Relaxed crystal structures

BaCaV2O7 (Pnma), relaxed in r2SCAN+rVV10:
{"group": "Pnma", "cell": {"a": 15.394, "b": 5.758, "c": 7.337}, "sites": [["Ba", "4c", 0.2117, 0.25, 0.1397], ["Ca", "4c", 0.446, 0.25, 0.3857], ["V", "4c", 0.145, 0.25, 0.6616], ["V", "4c", 0.4419, 0.25, 0.8094], ["O", "4c", 0.0385, 0.25, 0.5534], ["O", "4c", 0.2272, 0.25, 0.5162], ["O", "4c", 0.3527, 0.25, 0.9321], ["O", "8d", 0.0582, 0.5193, 0.162], ["O", "8d", 0.1551, 0.0166, 0.7994]]}

BaPdP2O7 (Pnma), relaxed in r2SCAN+rVV10:
{"group": "Pnma", "cell": {"a": 14.534, "b": 5.359, "c": 7.409}, "sites": [["Ba", "4c", 0.212, 0.25, 0.1376], ["Pd", "4c", 0.4529, 0.25, 0.3092], ["P", "4c", 0.139, 0.25, 0.6758], ["P", "4c", 0.4439, 0.25, 0.7987], ["O", "4c", 0.0388, 0.25, 0.584], ["O", "4c", 0.2125, 0.25, 0.5346], ["O", "4c", 0.362, 0.25, 0.9191], ["O", "8d", 0.0518, 0.5141, 0.1803], ["O", "8d", 0.1455, 0.0191, 0.8005]]}

BaPdP2O7 (Pnma), relaxed in r2SCAN+rVV10:
{"group": "Pnma", "cell": {"a": 13.9, "b": 6.012, "c": 7.402}, "sites": [["Ba", "4c", 0.2332, 0.25, 0.2485], ["Pd", "4a", 0, 0, 0], ["P", "4c", 0.1274, 0.25, 0.7312], ["P", "4c", 0.4248, 0.25, 0.8311], ["O", "4c", 0.0353, 0.25, 0.5991], ["O", "4c", 0.2158, 0.25, 0.6163], ["O", "4c", 0.3572, 0.25, 0.986], ["O", "8d", 0.0847, 0.5365, 0.2174], ["O", "8d", 0.1215, 0.0399, 0.8509]]}

BaPdP2O7 (C2/c), relaxed in r2SCAN+rVV10:
{"group": "C2/c", "cell": {"a": 14.164, "b": 4.678, "c": 9.341, "beta": 92.75}, "sites": [["Ba", "4d", 0.25, 0.25, 0.5], ["Pd", "4a", 0, 0, 0], ["P", "8f", 0.1, 0.6547, 0.2661], ["O", "4e", 0, 0.4897, 0.25], ["O", "8f", 0.1786, 0.4494, 0.2439], ["O", "8f", 0.1086, 0.7767, 0.4201], ["O", "8f", 0.0963, 0.8924, 0.1534]]}

BaNiP2O7 (Pnma), relaxed in r2SCAN+rVV10:
{"group": "Pnma", "cell": {"a": 13.817, "b": 5.813, "c": 7.285}, "sites": [["Ba", "4c", 0.2346, 0.25, 0.2543], ["Ni", "4a", 0, 0, 0], ["P", "4c", 0.1215, 0.25, 0.7358], ["P", "4c", 0.4234, 0.25, 0.8198], ["O", "4c", 0.0317, 0.25, 0.5945], ["O", "4c", 0.213, 0.25, 0.6263], ["O", "4c", 0.3496, 0.25, 0.968], ["O", "8d", 0.0808, 0.5305, 0.202], ["O", "8d", 0.1118, 0.0328, 0.8559]]}

BaPtP2O7 (C2/c), relaxed in r2SCAN+rVV10:
{"group": "C2/c", "cell": {"a": 13.978, "b": 4.756, "c": 9.389, "beta": 93.61}, "sites": [["Ba", "4d", 0.25, 0.25, 0.5], ["Pt", "4a", 0, 0, 0], ["P", "8f", 0.1017, 0.672, 0.268], ["O", "4e", 0, 0.5142, 0.25], ["O", "8f", 0.1805, 0.4696, 0.2447], ["O", "8f", 0.1117, 0.7861, 0.4229], ["O", "8f", 0.0977, 0.9137, 0.1596]]}

BaPtP2O7 (Pnna), relaxed in r2SCAN+rVV10:
{"group": "Pnna", "cell": {"a": 9.401, "b": 13.884, "c": 4.852}, "sites": [["Ba", "4d", 0.4703, 0.25, 0.25], ["Pt", "4a", 0, 0, 0], ["P", "8e", 0.2582, 0.1023, 0.6822], ["O", "4c", 0.25, 0, 0.5276], ["O", "8e", 0.2283, 0.1816, 0.4838], ["O", "8e", 0.4118, 0.1123, 0.7943], ["O", "8e", 0.1498, 0.0988, 0.9184]]}

BaPtP2O7 (C2/m), relaxed in r2SCAN+rVV10:
{"group": "C2/m", "cell": {"a": 9.453, "b": 14.55, "c": 5.091, "beta": 112.15}, "sites": [["Ba", "4g", 0, 0.2539, 0], ["Pt", "2a", 0, 0, 0], ["Pt", "2d", 0, 0.5, 0.5], ["P", "8j", 0.2278, 0.0984, 0.5741], ["O", "4i", 0.1994, 0, 0.6894], ["O", "8j", 0.0995, 0.3974, 0.3673], ["O", "8j", 0.1321, 0.099, 0.2548], ["O", "8j", 0.1903, 0.1756, 0.7309]]}

BaPdP2O7 (C2/m), relaxed in r2SCAN+rVV10:
{"group": "C2/m", "cell": {"a": 9.374, "b": 14.552, "c": 5.076, "beta": 111.91}, "sites": [["Ba", "4g", 0, 0.2536, 0], ["Pd", "2a", 0, 0, 0], ["Pd", "2d", 0, 0.5, 0.5], ["P", "8j", 0.2259, 0.098, 0.578], ["O", "4i", 0.1928, 0, 0.6944], ["O", "8j", 0.1002, 0.3996, 0.3605], ["O", "8j", 0.131, 0.0986, 0.2585], ["O", "8j", 0.1882, 0.1756, 0.7346]]}

BaPdAs2O7 (C2/m), relaxed in r2SCAN+rVV10:
{"group": "C2/m", "cell": {"a": 9.517, "b": 14.811, "c": 5.19, "beta": 110.55}, "sites": [["Ba", "4g", 0, 0.2545, 0], ["Pd", "2a", 0, 0, 0], ["Pd", "2d", 0, 0.5, 0.5], ["As", "8j", 0.223, 0.1022, 0.5627], ["O", "4i", 0.1717, 0, 0.6833], ["O", "8j", 0.0877, 0.4005, 0.3418], ["O", "8j", 0.1386, 0.0996, 0.2168], ["O", "8j", 0.1794, 0.1913, 0.7101]]}
